Relaxed structures: amorphous SiO2/HfO2 with an oxide layer of 75% Pa and 25% Li

Each slab has the added oxide between SiO2 below and HfO2 above. Learned potentials melted, quenched and relaxed it. DFT then relaxed only its middle, for up to 12 steps.

A slab (Hf24Li2O112Pa6Si24), relaxed in r2SCAN:
168
Lattice="10.5 0 0 0 10.5 0 0 0 29" pbc="T T F"
O 5.556 5.339 5.254
O 2.915 6.08 5.281
O 3.831 10.454 5.294
O 4.749 7.971 5.375
O 6.627 9.704 5.398
O 1.243 9.675 5.529
O 7.293 3.114 5.807
Si 4.431 6.442 5.76
O 9.223 9.119 5.797
Si 5.069 9.499 5.834
O 1.045 4.351 5.915
O 0.517 7.113 5.913
Si 2.395 0.167 6.092
O 1.891 1.73 6.147
O 9.864 2.401 6.218
Si 1.555 5.878 6.171
Si 6.113 4.17 6.253
Si 0.204 8.68 6.305
Si 7.862 9.688 6.474
Si 0.844 2.901 6.651
O 4.822 3.277 6.725
Si 8.362 2.306 6.784
O 8.015 0.734 6.963
O 4.457 6.346 7.374
O 5.171 9.845 7.433
O 6.718 4.893 7.592
O 2.683 10.059 7.579
O 7.599 8.615 7.689
O 1.917 5.953 7.752
O 0.293 8.938 7.912
Li 7.172 6.982 8.141
Si 4.509 2.993 8.305
O 8.348 3.036 8.255
O 0.941 3.118 8.265
Si 3.371 5.82 8.437
Si 4.021 10.445 8.414
O 3.85 1.557 8.504
Si 7.117 3.914 8.835
O 3.652 4.265 8.854
O 5.876 2.991 9.232
Si 10.266 8.632 9.418
O 7.886 5.119 9.575
Si 0.351 3.21 9.771
O 3.865 6.594 9.826
O 9.465 7.217 9.819
O 4.08 9.723 9.833
O 9.796 2.026 10.058
O 10.35 4.704 10.097
O 9.529 9.919 10.094
O 1.202 8.587 10.164
Si 9.124 5.725 10.406
Si 9.506 0.743 11.007
O 1.472 3.024 11.003
O 5.988 5.325 11.094
Si 4.696 6.306 11.239
O 2.705 0.769 11.405
Si 3.705 9.987 11.379
O 1.326 6.47 11.622
Si 1.439 8.078 11.665
O 8.166 0.791 11.884
O 8.527 5.525 11.915
O 5.054 0.03 12.07
Si 1.654 1.75 12.061
O 3.683 5.309 12.062
O 5.262 7.549 12.115
O 2.877 8.757 12.063
O 0.209 0.982 12.172
Si 7.014 4.912 12.32
O 6.905 3.309 12.516
O 0.233 8.54 12.614
Pa 1.902 4.901 12.882
Pa 6.41 1.241 13.146
O 2.136 2.485 13.429
O 8.217 8.421 13.402
O 6.59 5.696 13.679
Li 9.493 0.945 13.771
Hf 6.394 7.801 13.853
Si 9.753 8.471 13.901
O 0.32 4.753 14.107
O 2.208 6.617 14.199
O 5.889 9.701 14.483
O 7.83 1.202 14.601
O 4.258 4.424 14.615
O 10.119 9.914 14.623
O 4.833 1.565 14.657
O 10.138 7.351 14.984
O 2.857 9.222 15.13
O 4.598 7.279 15.207
Si 3.017 7.618 15.172
Hf 3.263 2.835 15.367
O 7.114 7.154 15.698
O 7.208 3.706 15.847
Pa 5.729 5.202 15.932
Hf 0.613 5.845 15.858
O 2.656 1.041 16.199
O 1.952 4.214 16.234
Pa 4.749 10.299 16.174
O 9.998 1.469 16.384
Pa 0.771 10.337 16.381
Hf 7.948 2.02 16.473
O 2.1 7.242 16.529
O 4.378 3.27 17.016
O 6.188 1.244 17.135
O 9.901 5.94 17.441
O 6.289 9.154 17.375
Hf 7.718 7.64 17.543
O 9.375 8.955 17.574
O 6.848 5.694 17.709
O 4.266 5.836 17.847
O 3.819 9.131 17.872
Hf 2.914 3.956 18.279
O 8.362 2.292 18.416
O 1.01 10.432 18.356
Hf 2.886 7.361 18.458
O 1.463 2.715 18.717
O 1.84 5.557 18.805
O 6.644 7.559 19.344
Pa 6.195 2.025 19.45
Hf 10.189 2.298 19.384
Hf 5.645 5.719 19.441
Hf 10.464 5.922 19.394
O 1.201 7.848 19.354
Hf 10.223 9.224 19.415
Hf 5.428 9.274 19.401
O 6.918 0.159 19.666
O 6.658 3.986 19.73
O 4.433 0.586 19.83
O 4.093 4.102 19.899
O 9.642 4.136 19.936
O 9.227 7.461 19.9
O 9.54 0.512 20.028
O 4.188 7.506 19.971
O 0.109 2.278 21.584
O 5.359 2.278 21.582
O 0.111 5.779 21.586
O 5.36 5.78 21.584
O 0.113 9.273 21.589
O 5.361 9.276 21.585
O 2.833 2.286 21.778
O 8.082 2.277 21.776
O 2.831 5.789 21.78
O 8.083 5.781 21.78
O 2.833 9.284 21.779
O 8.085 9.278 21.779
Hf 3.948 0.534 22.066
Hf 9.198 0.529 22.067
Hf 3.948 4.037 22.066
Hf 9.198 4.029 22.067
Hf 3.95 7.535 22.068
Hf 9.202 7.53 22.071
Hf 1.362 2.284 23.168
Hf 6.61 2.277 23.166
Hf 1.362 5.785 23.172
Hf 6.613 5.779 23.169
Hf 1.365 9.282 23.173
Hf 6.614 9.278 23.169
O 0.067 0.534 23.541
O 5.315 0.532 23.541
O 0.066 4.035 23.542
O 5.316 4.033 23.54
O 0.071 7.529 23.547
O 5.321 7.53 23.542
O 2.508 0.536 23.59
O 7.758 0.528 23.591
O 2.509 4.036 23.592
O 7.758 4.027 23.59
O 2.514 7.537 23.599
O 7.763 7.53 23.597

A slab (Hf24Li2O112Pa6Si24), relaxed in r2SCAN:
168
Lattice="10.5 0 0 0 10.5 0 0 0 29" pbc="T T F"
O 7.792 6.409 5.21
O 9.318 0.576 5.324
O 5.131 6.697 5.318
O 0.735 9.336 5.348
O 4.4 3.028 5.4
O 6.5 4.325 5.363
O 9.634 3.344 5.494
O 7.236 1.981 5.649
O 1.735 3.892 5.585
O 2.828 7.731 5.607
O 10.344 5.91 5.701
Si 6.416 5.857 5.785
Si 8.843 1.992 5.984
Si 5.953 2.95 5.965
O 9.013 8.357 5.963
Si 0.259 4.372 6.104
Si 9.833 9.723 6.06
Si 9.035 6.769 6.165
Si 2.049 9.017 6.205
Si 3.193 3.701 6.313
O 2.794 10.474 6.312
Si 3.943 6.858 6.42
O 3.531 5.275 6.794
O 3.059 2.506 7.435
O 6.294 5.914 7.414
O 9.304 1.963 7.553
O 5.747 2.725 7.554
Si 2.815 0.906 7.665
O 0.318 4.396 7.732
O 8.743 6.346 7.738
O 4.352 7.884 7.657
O 1.593 8.544 7.688
O 9.842 10.011 7.66
Si 10.226 0.905 8.387
O 1.346 0.961 8.356
Si 7.461 5.685 8.516
O 3.918 0.04 8.55
O 7.516 4.09 8.833
Si 4.216 8.956 8.909
Si 6.11 3.256 9.045
O 1.461 6.302 9.063
Si 0.476 5.019 9.233
Si 1.588 7.908 9.183
O 4.882 4.097 9.602
Li 3.165 3.627 9.823
O 3.02 8.323 9.796
O 9.743 0.954 9.886
O 7.045 6.415 9.873
O 9.616 5.35 9.987
O 5.447 8.986 9.958
O 6.542 2.056 10.066
O 0.523 8.495 10.213
O 1.27 4.029 10.35
Li 5.301 5.741 10.299
Si 9.703 0.998 11.485
O 8.942 7.764 11.487
Si 7.098 2.264 11.58
Pa 8.254 5.745 11.62
Si 5.279 9.037 11.58
Si 10.34 8.535 11.683
O 7.878 3.667 11.766
O 8.166 1.099 11.95
O 0.024 2.3 11.946
Si 0.751 3.745 11.947
O 5.93 5.465 12.038
O 4.508 7.705 12.118
O 10.286 10.116 12.081
O 4.501 10.402 12.055
O 6.707 9.049 12.332
O 5.884 2.12 12.627
O 10.393 4.948 12.593
O 2.096 3.494 12.839
Si 5.079 6.431 12.99
O 0.557 7.805 12.964
Si 4.976 0.935 13.239
O 8.643 6.664 13.827
O 3.726 1.69 13.892
O 3.879 5.801 13.865
O 6.241 6.972 14.002
Si 2.422 2.57 14.145
O 5.768 0.108 14.394
O 1.231 1.533 14.448
Pa 7.169 9.032 14.385
O 8.949 10.09 14.561
Pa 0.059 6.694 14.714
O 2.628 3.51 15.475
O 1.228 8.784 15.635
Pa 0.082 0.278 15.678
O 5.643 4.85 15.735
O 9.315 5.144 15.722
Hf 3.624 5.252 15.744
Pa 7.372 5.914 15.732
O 1.872 6.289 15.879
O 8.901 7.749 15.997
O 6.079 8.113 16.027
O 9.344 1.816 16.215
O 1.073 1.228 17.472
O 3.944 6.74 17.464
Pa 2.003 8.121 17.547
O 3.838 4.193 17.65
O 7.332 4.197 17.589
O 3.836 9.351 17.602
O 10.495 9.499 17.656
O 3.932 1.678 17.774
O 7.19 1.712 17.827
Hf 8.966 2.975 17.827
O 0.363 3.868 17.805
O 7.285 6.794 17.817
O 0.2 6.872 17.833
O 7.364 9.392 17.81
Hf 2.17 2.917 18.004
Hf 5.567 8.27 17.967
Hf 5.569 2.911 18.124
Hf 8.982 8.189 18.139
Hf 3.782 0.257 19.213
Hf 0.351 0.295 19.266
Hf 7.341 0.301 19.269
Hf 0.332 5.413 19.261
Hf 7.335 5.485 19.336
Hf 3.838 5.594 19.253
O 2.021 9.63 19.328
O 9.211 1.724 19.478
O 2.135 4.402 19.485
O 5.581 4.398 19.507
O 9.05 4.407 19.462
O 5.54 9.729 19.454
O 2.175 6.932 19.561
O 9.085 9.68 19.645
O 2.079 1.721 19.72
O 9.012 6.919 19.749
O 5.51 6.972 19.674
O 5.546 1.733 19.76
O 0.331 0.574 21.374
O 3.828 0.575 21.374
O 7.329 0.576 21.376
O 0.331 5.826 21.366
O 3.832 5.827 21.366
O 7.332 5.827 21.368
O 0.331 3.101 21.564
O 3.828 3.101 21.561
O 7.33 3.103 21.564
O 0.331 8.353 21.564
O 3.836 8.354 21.563
O 7.334 8.355 21.56
Hf 2.083 7.238 21.847
Hf 5.584 7.238 21.847
Hf 9.081 7.237 21.85
Hf 2.079 1.984 21.856
Hf 5.578 1.987 21.854
Hf 9.079 1.986 21.855
Hf 3.83 4.574 22.95
Hf 0.332 4.574 22.951
Hf 7.331 4.574 22.951
Hf 0.331 9.821 22.958
Hf 3.833 9.821 22.957
Hf 7.333 9.822 22.957
O 2.079 0.614 23.332
O 5.576 0.619 23.33
O 9.083 0.617 23.33
O 2.079 5.867 23.319
O 5.581 5.869 23.321
O 9.084 5.867 23.323
O 2.081 3.424 23.381
O 5.579 3.428 23.376
O 9.08 3.426 23.379
O 2.084 8.672 23.377
O 5.586 8.675 23.379
O 9.079 8.673 23.382

A slab (Hf24Li2O112Pa6Si24), relaxed in r2SCAN:
168
Lattice="10.5 0 0 0 10.5 0 0 0 29" pbc="T T F"
O 3.676 7.601 5.125
O 5.307 5.463 5.341
O 3.082 10.198 5.259
O 2.122 2.226 5.422
O 2.661 4.949 5.416
O 0.123 4.007 5.617
O 5.762 9.239 5.632
Si 3.829 6.07 5.723
Si 4.127 9.036 5.804
O 0.396 0.261 5.85
O 7.866 4.524 5.874
O 7.292 7.121 5.866
O 8.358 9.813 5.929
Si 1.979 0.696 5.998
O 8.884 2.026 5.975
Si 1.704 3.715 5.979
Si 6.698 5.622 6.221
Si 9.169 3.607 6.299
Si 7.172 8.71 6.298
Si 9.377 0.523 6.428
O 3.804 6.419 7.305
O 4.008 9.13 7.421
O 2.336 0.606 7.593
O 1.901 3.538 7.581
O 6.119 5.39 7.773
O 9.402 3.874 7.885
O 7.287 8.563 7.932
O 9.405 0.626 8.054
O 8.967 6.445 8.168
Si 3.455 10.267 8.417
Si 4.685 5.792 8.496
Si 9.754 5.168 8.789
O 0.86 5.498 8.842
Si 8.414 7.812 8.843
O 4.608 0.813 8.939
Si 2.062 4.384 8.974
O 3.728 4.542 8.977
O 9.622 8.828 9.202
Li 4.569 2.485 9.385
O 2.622 9.4 9.537
Si 9.396 10.414 9.492
O 4.974 6.658 9.79
O 7.944 0.149 10.182
O 7.693 7.457 10.243
O 9.387 4.865 10.331
O 10.44 0.493 10.589
O 1.878 3.969 10.561
O 7.786 2.747 10.659
Si 2.72 9.05 11.088
Si 7.349 1.269 11.162
O 3.738 2.442 11.21
O 5.792 1.083 11.288
Si 8.307 4.121 11.319
Si 4.494 6.6 11.345
O 7.069 5.16 11.392
O 3.216 7.554 11.417
Si 7.343 6.754 11.64
Si 3.023 3.806 11.748
O 4.02 5.104 11.75
O 1.269 9.108 11.803
O 3.756 10.092 11.759
Si 4.335 1.084 11.915
Si 0.479 0.001 12.056
O 5.812 7.222 12.133
Li 10.268 5.828 12.263
O 1.535 1.074 12.624
O 7.799 1.16 12.705
O 9.091 4.049 12.713
O 8.589 6.94 12.658
O 9.802 10.171 13.12
O 2.573 3.616 13.3
O 4.26 1.347 13.515
Si 8.338 0.021 13.723
O 7.452 9.138 13.704
O 0.853 5.541 13.837
O 6.024 3.469 13.97
O 3.776 7.01 14.082
O 0.019 2.232 14.48
Pa 2.18 1.752 14.557
O 6.633 6.19 14.577
Hf 8.622 7.559 14.657
Pa 9.739 4.022 14.819
Pa 5.449 8.137 14.805
Si 6.199 4.69 15.041
O 7.96 0.77 15.12
Pa 2.481 5.706 15.09
Pa 5.952 1.636 15.17
O 5.203 10.152 15.241
O 1.682 0.015 15.368
O 9.276 5.876 15.383
O 9.951 8.741 15.422
O 4.739 4.807 15.791
O 4.046 2.292 15.928
O 7.466 3.949 15.882
O 1.157 4.035 15.965
O 1.654 7.352 15.995
O 7.352 8.16 16.175
O 4.523 7.825 16.576
Pa 0.847 9.08 16.953
O 6.275 2.129 17.37
O 9.651 2.548 17.625
Hf 4.248 3.527 17.615
O 9.54 10.345 17.644
O 2.776 5.105 17.664
O 2.708 10.369 17.738
O 2.392 2.568 17.825
O 9.467 4.981 17.84
Hf 7.994 9.012 17.942
Hf 7.826 3.606 17.995
O 6.035 4.676 18
O 6.068 9.885 17.975
Hf 0.778 3.764 18.091
O 9.874 7.867 18.183
Hf 4.134 9.004 18.176
O 2.25 7.978 18.48
O 7.563 7.362 19.05
Hf 6.095 1 19.245
O 4.442 2.209 19.206
Hf 2.512 1.148 19.312
Hf 9.645 1.101 19.273
Hf 2.755 6.264 19.316
Hf 9.405 6.295 19.292
O 7.794 2.198 19.45
Hf 6.033 6.058 19.403
O 4.557 7.42 19.356
O 0.744 2.42 19.635
O 0.847 5.305 19.644
O 7.935 10.173 19.739
O 0.829 10.367 19.745
O 4.279 4.931 19.839
O 7.846 4.927 19.805
O 4.287 10.264 19.832
O 2.583 0.911 21.439
O 6.083 0.914 21.434
O 9.574 0.913 21.436
O 2.585 6.163 21.444
O 6.087 6.166 21.445
O 9.576 6.164 21.447
O 2.587 3.634 21.632
O 6.084 3.637 21.638
O 9.582 3.637 21.635
O 2.586 8.884 21.635
O 6.089 8.883 21.638
O 9.585 8.883 21.635
Hf 0.836 4.751 21.924
Hf 4.336 4.75 21.926
Hf 7.833 4.754 21.929
Hf 0.835 9.999 21.921
Hf 4.338 9.998 21.919
Hf 7.835 10 21.919
Hf 2.585 2.161 23.022
Hf 6.084 2.16 23.022
Hf 9.582 2.163 23.021
Hf 2.586 7.413 23.027
Hf 6.087 7.413 23.032
Hf 9.585 7.414 23.031
O 0.828 0.866 23.392
O 4.337 0.864 23.392
O 7.83 0.867 23.393
O 0.836 3.307 23.445
O 0.837 6.117 23.399
O 4.336 6.116 23.401
O 7.833 6.117 23.409
O 0.836 8.559 23.45
O 4.336 8.558 23.45
O 4.333 3.306 23.451
O 7.833 3.309 23.452
O 7.838 8.562 23.454

A slab (Hf24Li2O112Pa6Si24), relaxed in r2SCAN:
168
Lattice="10.5 0 0 0 10.5 0 0 0 29" pbc="T T F"
O 2.317 4.683 5.239
O 4.77 3.497 5.432
O 10.159 4.002 5.401
O 4.715 6.122 5.51
O 7.372 3.883 5.791
Si 3.841 4.795 5.831
O 1.594 2.268 6.013
Si 1.159 3.825 6.027
O 6.919 7.622 6.043
O 6.469 1.469 6.264
Si 6.066 3.047 6.315
O 2.811 0.039 6.385
Si 8.874 3.632 6.353
O 8.157 9.908 6.386
Si 5.41 7.195 6.519
O 8.982 2.022 6.646
O 4.389 8.449 6.587
O 9.612 7.793 6.8
Si 7.846 0.887 6.942
Si 8.081 8.376 6.927
Si 2.26 1.358 7.161
Si 3.17 9.232 7.278
O 3.602 4.779 7.43
O 1.856 8.238 7.445
O 1.033 4.197 7.614
O 8.996 4.578 7.675
O 5.712 3.369 7.887
Si 0.318 7.854 7.92
O 3.384 2.216 7.974
O 5.585 6.609 8.034
O 1.217 0.791 8.264
Si 4.162 3.597 8.373
O 7.768 0.681 8.527
Si 10.361 4.846 8.528
O 7.567 8.204 8.486
O 0.245 6.421 8.694
O 3.718 9.927 8.655
O 10.392 9.069 8.897
Si 6.479 7.241 9.202
Si 0.581 10.468 9.461
O 10.284 3.952 9.891
O 4.262 4.103 9.858
Si 7.409 1.142 10.043
O 10.148 1.112 10.137
O 7.006 6.035 10.119
Si 3.225 9.483 10.236
O 5.834 1.443 10.257
O 5.647 8.059 10.329
O 8.133 2.599 10.381
O 1.764 10.177 10.492
Si 9.766 2.594 10.633
O 2.884 7.936 10.581
Li 7.653 4.491 10.755
O 7.896 0.074 11.167
O 4.168 10.265 11.337
Si 3.967 3.977 11.428
Si 4.847 1.208 11.526
O 3.73 2.38 11.663
O 2.824 5.016 11.744
O 0.249 6.262 11.962
Pa 6.074 6.861 12.083
O 10.037 2.728 12.194
Hf 2.2 6.874 12.175
O 5.324 4.429 12.276
O 8.037 5.704 12.392
Si 8.216 9.777 12.542
O 7.349 8.428 12.551
O 9.78 9.494 12.802
O 5.763 1.408 12.878
Si 9.525 5.983 12.961
O 4.153 7.604 12.953
O 1.501 8.307 13.425
Si 10.398 3.208 13.703
O 7.758 0.074 13.881
O 1.481 3.324 13.872
O 9.739 4.685 13.944
Si 0.014 8.573 13.945
O 9.597 7.195 14.095
O 5.839 6.272 14.199
Si 6.375 0.776 14.262
O 2.62 5.949 14.26
Pa 5.781 4.032 14.519
O 9.669 2.248 14.777
O 4.112 2.62 14.895
O 5.218 10.318 14.864
Pa 3.991 7.222 15.131
O 6.817 2.01 15.266
Hf 2.394 4.059 15.473
O 0.055 9.163 15.458
Li 9.797 5.96 15.624
Pa 3.409 0.665 15.738
O 7.112 4.72 15.797
O 4.318 4.99 15.813
O 2.816 9.13 15.872
O 1.869 2.041 16.139
O 0.941 5.191 16.136
Hf 8.791 2.03 16.511
O 4.913 7.201 17.015
O 10.109 0.644 17.387
Pa 0.879 8.951 17.421
O 4.62 0.764 17.482
O 10.073 3.359 17.547
O 7.615 0.666 17.636
O 10.215 7.139 17.577
O 7.604 7.031 17.707
O 7.623 3.324 17.785
O 2.307 3.821 17.826
Pa 6.231 5.536 17.763
O 2.281 7.174 17.767
O 2.162 0.218 17.863
O 5.086 3.625 17.907
Hf 1.037 2.015 18.135
Hf 1.017 5.543 18.102
Hf 6.114 1.925 18.315
O 10.032 9.078 19.116
Hf 8.763 0.189 19.305
O 4.711 5.658 19.345
Hf 8.799 7.302 19.259
Hf 3.608 7.416 19.344
O 4.721 9.023 19.289
Hf 3.621 0.145 19.374
Hf 8.889 3.652 19.384
Hf 3.64 3.776 19.394
O 9.967 5.394 19.405
O 10.008 1.909 19.624
O 7.445 5.369 19.713
O 4.742 1.902 19.777
O 2.24 2.055 19.772
O 2.234 5.444 19.817
O 2.208 8.964 19.777
O 7.653 8.978 19.823
O 7.447 1.917 19.883
O 3.389 0.214 21.452
O 8.64 0.207 21.46
O 3.387 3.716 21.456
O 8.638 3.713 21.46
O 3.382 7.223 21.454
O 8.634 7.212 21.459
O 0.863 0.215 21.647
O 0.862 3.716 21.648
O 0.858 7.217 21.648
O 6.114 0.214 21.653
O 6.114 3.714 21.654
O 6.109 7.214 21.651
Hf 1.979 1.965 21.937
Hf 7.229 1.963 21.946
Hf 1.976 5.468 21.939
Hf 7.226 5.466 21.944
Hf 1.978 8.966 21.936
Hf 7.228 8.964 21.944
Hf 4.642 0.213 23.038
Hf 9.897 0.211 23.04
Hf 4.642 3.713 23.041
Hf 9.894 3.713 23.041
Hf 4.639 7.216 23.039
Hf 9.892 7.214 23.04
O 3.35 1.967 23.409
O 8.603 1.966 23.415
O 3.347 5.47 23.41
O 8.601 5.466 23.414
O 3.349 8.97 23.41
O 8.601 8.963 23.416
O 0.543 1.963 23.461
O 5.791 1.963 23.466
O 0.541 5.465 23.463
O 5.787 5.465 23.466
O 0.543 8.964 23.463
O 5.79 8.962 23.466

A slab (Hf24Li2O112Pa6Si24), relaxed in r2SCAN:
168
Lattice="10.5 0 0 0 10.5 0 0 0 29" pbc="T T F"
O 1.498 8.148 5.027
O 9.318 9.075 5.129
O 4.139 8.991 5.157
O 3.448 6.298 5.447
O 6.758 9.815 5.396
Si 2.994 7.885 5.63
Si 0.307 8.926 5.818
O 0.81 10.486 5.921
Si 5.265 9.789 6.083
Si 8.231 9.89 6.055
O 5.073 0.924 6.257
O 8.931 0.849 6.447
O 4.364 3.748 6.487
O 0.397 2.699 6.699
Si 3.603 5.219 6.708
Si 0.012 1.104 6.81
Si 4.455 2.186 7.094
O 2.082 4.79 7.138
O 2.825 8.132 7.238
O 10.45 8.149 7.236
O 2.952 1.601 7.293
O 5.263 8.869 7.46
O 8.076 9.159 7.488
Si 1.056 3.74 7.808
O 4.382 6.175 7.815
O 8.307 6.559 7.907
Si 4.171 7.804 8.096
Si 9.045 8.014 8.066
O 0.596 0.721 8.308
O 5.297 2.321 8.493
Si 2.056 1.378 8.626
O 6.665 4.502 8.608
O 10.365 4.466 8.614
O 1.812 2.922 9.035
Si 7.534 5.777 9.157
Li 6.425 9.217 9.413
O 2.924 0.32 9.46
Si 6.047 3.295 9.538
O 9.419 8.243 9.609
O 4.057 8.391 9.608
O 6.65 6.871 10.043
O 1.531 8.641 9.972
Si 10.165 4.862 10.176
O 8.607 5.239 10.229
Si 2.914 9.401 10.248
O 7.186 2.447 10.265
O 0.521 6.236 10.363
Si 0.247 7.828 10.454
O 7.318 10.237 10.55
O 5.005 3.886 10.627
Si 7.623 1.155 11.174
O 0.015 3.677 11.214
O 9.255 1.312 11.309
O 1.336 1.348 11.64
Si 6.394 6.84 11.723
Li 8.299 9.068 11.763
O 3.154 9.879 11.77
O 3.866 1.957 11.924
Si 10.462 2.176 11.912
O 10.334 8.309 11.946
Si 4.298 3.51 12.043
O 4.842 7.058 12.137
O 6.861 5.336 12.224
Si 2.733 0.877 12.346
O 3.068 4.507 12.302
O 7.128 7.942 12.611
O 6.956 1.304 12.66
O 1.821 6.816 12.81
O 9.83 5.983 13.022
Si 0.298 7.285 13.143
O 5.294 3.623 13.357
O 10.262 2.437 13.493
Si 2.581 5.528 13.485
Si 6.553 4.643 13.65
O 2.627 0.798 13.928
O 7.681 3.614 14.223
Pa 5.003 7.824 14.236
Pa 9.843 4.372 14.381
O 1.463 4.721 14.354
O 3.773 6.044 14.42
O 0.165 8.002 14.548
O 5.489 10.063 14.583
Pa 6.542 1.366 14.734
O 6.443 5.808 14.779
O 3.26 8.744 14.917
O 8.446 0.503 15.071
O 4.823 1.699 15.833
O 9.138 5.83 15.832
Pa 3.243 0.1 15.857
O 10.374 3.388 16.196
O 5.707 7.787 16.231
O 1.463 1.301 16.337
Hf 0.071 7.436 16.427
Pa 9.877 1.186 16.469
Hf 7.29 6.513 16.581
O 8.617 8.085 16.767
O 1.276 9.063 16.82
O 1.361 5.896 16.864
O 8.134 2.247 17.076
Pa 1.609 3.981 17.555
O 3.643 9.968 17.909
O 7.291 5.026 18.078
O 9.738 10.344 18.219
O 6.814 7.452 18.449
O 6.836 10.029 18.4
O 10.439 2.315 18.545
O 3.471 4.721 18.503
O 3.422 7.59 18.499
O 2.504 2.403 18.575
Hf 8.686 3.535 18.646
O 10.267 4.87 18.597
O 10.431 7.77 18.568
Hf 5.153 8.724 18.748
Hf 8.484 8.732 18.739
Hf 1.84 8.832 18.727
O 5.303 2.097 19.624
Hf 10.14 0.827 19.948
O 8.337 2.021 19.95
Hf 3.701 3.153 19.924
Hf 6.675 0.785 19.989
Hf 6.847 6 19.962
Hf 3.391 6.191 19.984
Hf 10.353 6.253 20.034
O 1.642 7.238 20.229
O 5.168 7.2 20.222
O 8.559 7.228 20.18
O 1.312 10.14 20.185
O 8.495 4.685 20.445
O 5.243 9.841 20.426
O 1.893 4.55 20.459
O 5.058 4.675 20.48
O 8.613 9.983 20.459
O 3.353 0.666 22.089
O 6.873 0.668 22.094
O 10.368 0.673 22.095
O 3.369 5.919 22.092
O 6.851 5.922 22.094
O 10.369 5.923 22.089
O 3.362 3.39 22.276
O 6.857 3.396 22.282
O 10.363 3.4 22.292
O 3.366 8.642 22.284
O 6.869 8.646 22.291
O 10.368 8.646 22.281
Hf 1.616 4.513 22.573
Hf 5.108 4.515 22.577
Hf 8.61 4.511 22.575
Hf 1.617 9.763 22.575
Hf 5.116 9.757 22.573
Hf 8.619 9.764 22.581
Hf 3.36 1.926 23.67
Hf 6.86 1.929 23.672
Hf 10.364 1.927 23.678
Hf 3.365 7.175 23.676
Hf 6.864 7.175 23.678
Hf 10.368 7.179 23.672
O 1.612 0.635 24.05
O 5.11 0.635 24.037
O 1.617 5.886 24.044
O 8.613 5.886 24.041
O 8.618 0.637 24.052
O 1.617 3.077 24.101
O 5.107 3.075 24.101
O 8.606 3.076 24.1
O 5.11 5.883 24.055
O 1.615 8.328 24.102
O 5.114 8.325 24.103
O 8.62 8.325 24.104
